Relaxed crystal structures

Li3VO4 (I-42m), relaxed in PBEsol:
{"group": "I-42m", "cell": {"a": 4.417, "c": 8.606}, "sites": [["V", "2a", 0, 0, 0], ["Li", "2b", 0, 0, 0.5], ["Li", "4d", 0, 0.5, 0.25], ["O", "8i", 0.2242, 0.2242, 0.1149]]}

AcVO4 (I41/amd), relaxed in r2SCAN:
{"group": "I4_1/amd", "origin": 2, "cell": {"a": 7.644, "c": 6.712}, "sites": [["Ac", "4a", 0, 0.75, 0.125], ["V", "4b", 0, 0.25, 0.375], ["O", "16h", 0, 0.4237, 0.2135]]}

Mg3V2O8 (Cmce), relaxed in PBEsol:
{"group": "Cmce", "cell": {"a": 6.043, "b": 11.427, "c": 8.301}, "sites": [["Mg", "4a", 0, 0, 0], ["Mg", "8e", 0.25, 0.136, 0.25], ["V", "8f", 0, 0.3803, 0.1197], ["O", "8f", 0, 0.2522, 0.226], ["O", "8f", 0, 0.0028, 0.2458], ["O", "16g", 0.2717, 0.1175, 0.9988]]}
